Relaxed crystal structures

Tm2RuIr3 (P63/mmc), relaxed in r2SCAN:
{"group": "P6_3/mmc", "cell": {"a": 5.29, "c": 8.576}, "sites": [["Tm", "4f", "1/3", "2/3", 0.0659], ["Ru", "2a", 0, 0, 0], ["Ir", "6h", 0.8305, 0.661, 0.25]]}

Ti3RuOs2 (P-3m1), relaxed in r2SCAN:
{"group": "P-3m1", "cell": {"a": 4.349, "c": 5.327}, "sites": [["Ru", "1a", 0, 0, 0], ["Os", "2d", "1/3", "2/3", 0.3329], ["Ti", "1b", 0, 0, 0.5], ["Ti", "2d", "1/3", "2/3", 0.8337]]}

Hf3RuOs2 (P-3m1), relaxed in r2SCAN:
{"group": "P-3m1", "cell": {"a": 4.576, "c": 5.608}, "sites": [["Ru", "1a", 0, 0, 0], ["Os", "2d", "1/3", "2/3", 0.3326], ["Hf", "1b", 0, 0, 0.5], ["Hf", "2d", "1/3", "2/3", 0.8336]]}

Zr3RuOs2 (P-3m1), relaxed in r2SCAN:
{"group": "P-3m1", "cell": {"a": 4.621, "c": 5.665}, "sites": [["Ru", "1a", 0, 0, 0], ["Os", "2d", "1/3", "2/3", 0.3327], ["Zr", "1b", 0, 0, 0.5], ["Zr", "2d", "1/3", "2/3", 0.8334]]}

Ni2RuAl3 (P-3m1), relaxed in r2SCAN:
{"group": "P-3m1", "cell": {"a": 4.101, "c": 5.049}, "sites": [["Ru", "1a", 0, 0, 0], ["Ni", "2d", "1/3", "2/3", 0.3275], ["Al", "1b", 0, 0, 0.5], ["Al", "2d", "1/3", "2/3", 0.8246]]}

Ni2RuAl3 (P4/mmm), relaxed in r2SCAN:
{"group": "P4/mmm", "cell": {"a": 2.965, "c": 8.39}, "sites": [["Ru", "1a", 0, 0, 0], ["Ni", "2g", 0, 0, 0.341], ["Al", "2h", 0.5, 0.5, 0.1689], ["Al", "1d", 0.5, 0.5, 0.5]]}

Ti3Fe2Ru (P-3m1), relaxed in r2SCAN:
{"group": "P-3m1", "cell": {"a": 4.218, "c": 5.176}, "sites": [["Ru", "1a", 0, 0, 0], ["Fe", "2d", "1/3", "2/3", 0.337], ["Ti", "1b", 0, 0, 0.5], ["Ti", "2d", "1/3", "2/3", 0.8254]]}

Hf3RuOs2 (P4/mmm), relaxed in r2SCAN:
{"group": "P4/mmm", "cell": {"a": 3.235, "c": 9.715}, "sites": [["Ru", "1a", 0, 0, 0], ["Os", "2g", 0, 0, 0.3324], ["Hf", "2h", 0.5, 0.5, 0.1658], ["Hf", "1d", 0.5, 0.5, 0.5]]}

Hf3RuOs2 (Cmmm), relaxed in r2SCAN:
{"group": "Cmmm", "cell": {"a": 13.733, "b": 4.58, "c": 3.236}, "sites": [["Ru", "2a", 0, 0, 0], ["Os", "4g", 0.3334, 0, 0], ["Hf", "4h", 0.1664, 0, 0.5], ["Hf", "2c", 0.5, 0, 0.5]]}

Hf3RuOs2 (Cmcm), relaxed in r2SCAN:
{"group": "Cmcm", "cell": {"a": 9.569, "b": 9.925, "c": 4.437}, "sites": [["Ru", "4c", 0, 0.0905, 0.25], ["Os", "8g", 0.3332, 0.0886, 0.25], ["Hf", "4c", 0, 0.3533, 0.25], ["Hf", "8g", 0.3332, 0.3559, 0.25]]}
